Relaxed structures: F-43m ScNiSb(100) on P4/nmm SnO(001)

4 cells of ScNiSb(100) on 5 of SnO(001), with [01-1] along [120]; the film is strained by −1.0% and −1.0% in the plane and +0.7% along its normal. The learned potential PET-MAD placed the film on the substrate, for up to three pairs of terminations. DFT then relaxed up to 6 Å on each side of the interface, with the rest of the substrate held and the rest of the film rigid, and the same atoms of each slab alone.

The strained slab of F-43m ScNiSb(100) alone (32 Ni, 32 Sb and 32 Sc atoms), relaxed in r2SCAN+rVV10:
96
Lattice="3.7972 7.5945 0 -7.5945 3.7972 0 0 0 38.4" pbc="T T F"
Ni -5.678 5.693 7.333
Ni 0.019 7.591 7.333
Sb -2.803 1.956 8.458
Sb -6.659 3.737 8.458
Sb -0.963 5.636 8.458
Sb -4.701 7.652 8.459
Sc 0 2.855 8.577
Sc -3.766 4.737 8.577
Sc 1.93 6.636 8.577
Sc -1.899 8.551 8.577
Ni -0.932 0.948 10.078
Ni -4.73 2.846 10.078
Ni 0.966 4.745 10.078
Ni -2.831 6.644 10.078
Sc -2.835 1.889 11.555
Sb 0.012 2.85 11.584
Sc -6.623 3.806 11.555
Sb -3.775 4.743 11.584
Sc -0.927 5.704 11.555
Sb 1.921 6.642 11.584
Sc -4.734 7.585 11.555
Sb -1.886 8.545 11.584
Ni -1.88 3.797 13.092
Ni -5.677 5.695 13.092
Ni 0.018 7.594 13.092
Ni -3.779 9.493 13.092
Sb -2.83 1.898 14.62
Sc 0.018 2.848 14.62
Sb -6.627 3.797 14.62
Sc -3.779 4.746 14.62
Sb -0.931 5.695 14.62
Sc 1.917 6.645 14.62
Sb -4.728 7.594 14.62
Sc -1.88 8.543 14.62
Ni -0.931 0.949 16.147
Ni -4.728 2.848 16.147
Ni 0.968 4.746 16.147
Ni -2.83 6.645 16.147
Sc -2.83 1.898 17.675
Sb 0.018 2.848 17.675
Sc -6.627 3.797 17.675
Sb -3.779 4.746 17.675
Sc -0.931 5.695 17.675
Sb 1.917 6.645 17.675
Sc -4.728 7.594 17.675
Sb -1.88 8.543 17.675
Ni -1.88 3.797 19.202
Ni -5.677 5.695 19.202
Ni 0.018 7.594 19.202
Ni -3.779 9.493 19.202
Sb -2.83 1.898 20.73
Sc 0.018 2.848 20.73
Sb -6.627 3.797 20.73
Sc -3.779 4.746 20.73
Sb -0.931 5.695 20.73
Sc 1.917 6.645 20.73
Sb -4.728 7.594 20.73
Sc -1.88 8.543 20.73
Ni -0.931 0.949 22.258
Ni -4.728 2.848 22.258
Ni 0.968 4.746 22.258
Ni -2.83 6.645 22.258
Sc -2.83 1.898 23.785
Sb 0.018 2.848 23.785
Sc -6.627 3.797 23.785
Sb -3.779 4.746 23.785
Sc -0.931 5.695 23.785
Sb 1.917 6.645 23.785
Sc -4.728 7.594 23.785
Sb -1.88 8.543 23.785
Ni -1.88 3.797 25.313
Ni -5.677 5.695 25.313
Ni 0.018 7.594 25.313
Ni -3.779 9.493 25.313
Sb -2.827 1.896 26.806
Sc 0.022 2.851 26.836
Sb -6.623 3.801 26.805
Sc -3.775 4.748 26.837
Sb -0.927 5.699 26.805
Sc 1.92 6.647 26.837
Sb -4.726 7.592 26.806
Sc -1.877 8.547 26.836
Ni -0.926 0.953 28.314
Ni -4.723 2.851 28.315
Ni 0.972 4.749 28.315
Ni -2.825 6.649 28.314
Sc -2.825 1.898 29.812
Sc -6.616 3.807 29.807
Sc -0.92 5.705 29.807
Sc -4.723 7.593 29.812
Sb 0.084 2.823 29.935
Sb -3.833 4.782 29.935
Sb 1.863 6.68 29.935
Sb -1.815 8.518 29.935
Ni -1.878 3.8 31.09
Ni -3.776 9.496 31.09
